Relaxed structures: Fm-3m NdSe(100) on Fm-3m Au(111)

5 cells of NdSe(100) on 12 of Au(111), with [001] along [10-1]; the film is strained by +1.5% and −2.4% in the plane and +0.3% along its normal. The learned potential PET-MAD placed the film on the substrate, for up to three pairs of terminations. DFT then relaxed up to 6 Å on each side of the interface, with the rest of the substrate held and the rest of the film rigid, and the same atoms of each slab alone.

The interface (60 Au, 20 Nd and 20 Se atoms), relaxed in r2SCAN+rVV10:
100
Lattice="5.8147 0 0 -2.9074 15.107 0 0 0 35.84" pbc="T T F"
Au 0.002 1.676 6.789
Au 2.909 1.676 6.789
Au 1.455 4.194 6.789
Au 4.362 4.194 6.789
Au 0.002 6.712 6.789
Au 2.909 6.712 6.789
Au -1.452 9.229 6.789
Au 1.455 9.229 6.789
Au 0.002 11.747 6.789
Au 2.909 11.747 6.789
Au -1.452 14.265 6.789
Au 1.455 14.265 6.789
Au 1.454 2.514 9.217
Au 4.361 2.514 9.217
Au 0 5.032 9.217
Au 2.908 5.032 9.217
Au 1.454 7.55 9.217
Au 4.361 7.55 9.217
Au 0 10.067 9.217
Au 2.908 10.067 9.217
Au -1.453 12.585 9.217
Au 1.454 12.585 9.217
Au 0 15.103 9.217
Au 2.908 15.103 9.217
Au 1.454 0.839 11.588
Au 4.361 0.839 11.588
Au 0 3.357 11.588
Au 2.907 3.357 11.588
Au 1.454 5.875 11.588
Au 4.361 5.875 11.588
Au 0 8.393 11.588
Au 2.907 8.393 11.588
Au -1.454 10.911 11.588
Au 1.454 10.911 11.588
Au 0 13.428 11.588
Au 2.907 13.428 11.588
Au 4.383 4.199 13.92
Au 0.021 6.692 13.94
Au 2.899 6.747 13.892
Au 1.437 9.233 13.939
Au -1.422 9.257 13.907
Au 2.901 11.768 13.931
Au 0.003 1.657 13.992
Au 2.908 1.677 13.971
Au 1.449 4.168 13.954
Au 0.023 11.756 13.971
Au -1.389 14.259 13.962
Au 1.501 14.268 13.989
Au 2.94 5.132 16.245
Au 4.36 7.551 16.271
Au 2.939 9.97 16.256
Au 4.285 2.665 16.387
Au -1.484 12.416 16.369
Au -2.68 14.989 16.428
Au 3.135 0.063 16.461
Au 1.37 2.535 16.503
Au 0.059 5.087 16.522
Au 1.44 7.546 16.484
Au 0.061 9.995 16.54
Au 1.412 12.53 16.518
Nd 5.236 1.403 18.907
Nd -0.567 13.56 18.927
Nd 2.305 4.366 18.954
Nd -0.531 7.475 19.012
Nd 2.293 10.571 18.992
Se 2.361 7.474 19.744
Se 2.328 1.424 19.781
Se -0.592 4.457 19.754
Se -0.601 10.499 19.756
Se 2.335 13.527 19.778
Se 2.333 4.454 22.542
Se -0.569 7.476 22.534
Se 2.331 10.497 22.538
Se -0.574 13.518 22.548
Se 5.24 1.434 22.55
Nd 2.333 1.433 22.682
Nd -0.574 4.457 22.674
Nd 2.338 7.475 22.666
Nd -0.576 10.495 22.676
Nd 2.333 13.519 22.682
Se 2.333 1.434 25.599
Nd 5.241 1.435 25.643
Se -0.574 4.455 25.599
Nd 2.333 4.456 25.643
Nd -0.574 7.478 25.643
Se 2.333 7.477 25.599
Se -0.574 10.498 25.599
Nd 2.333 10.499 25.643
Nd -0.574 13.521 25.643
Se 2.333 13.519 25.599
Nd 2.33 1.438 28.514
Nd -0.577 4.46 28.514
Nd 2.33 7.481 28.514
Nd -0.577 10.502 28.514
Nd 2.33 13.524 28.514
Se 5.238 1.438 28.85
Se 2.331 4.46 28.85
Se -0.577 7.481 28.85
Se 2.331 10.503 28.85
Se -0.576 13.524 28.85

The strained slab of Fm-3m NdSe(100) alone (20 Nd and 20 Se atoms), relaxed in r2SCAN+rVV10:
40
Lattice="5.8147 0 0 -2.9074 15.107 0 0 0 23.04" pbc="T T F"
Se 2.343 1.438 6.868
Se -0.564 4.459 6.868
Se 2.343 7.481 6.868
Se -0.564 10.502 6.868
Se 2.343 13.524 6.868
Nd 5.251 1.438 7.251
Nd 2.343 4.459 7.251
Nd -0.564 7.48 7.251
Nd 2.343 10.502 7.251
Nd -0.564 13.523 7.251
Nd 2.345 1.434 9.939
Nd -0.563 4.455 9.939
Nd 2.344 7.477 9.939
Nd -0.563 10.498 9.939
Nd 2.345 13.519 9.939
Se 5.252 1.434 10.118
Se 2.345 4.455 10.118
Se -0.563 7.477 10.118
Se 2.344 10.498 10.118
Se -0.563 13.519 10.118
Se 2.346 1.43 13.015
Se -0.561 4.451 13.015
Se 2.346 7.472 13.015
Se -0.561 10.494 13.015
Se 2.346 13.515 13.015
Nd 5.254 1.431 13.058
Nd 2.346 4.452 13.058
Nd -0.561 7.473 13.058
Nd 2.346 10.495 13.058
Nd -0.561 13.516 13.058
Nd 2.343 1.434 15.929
Nd -0.564 4.455 15.929
Nd 2.343 7.477 15.929
Nd -0.564 10.498 15.929
Nd 2.343 13.52 15.929
Se 5.251 1.434 16.265
Se 2.344 4.456 16.265
Se -0.564 7.477 16.265
Se 2.344 10.498 16.265
Se -0.564 13.52 16.265
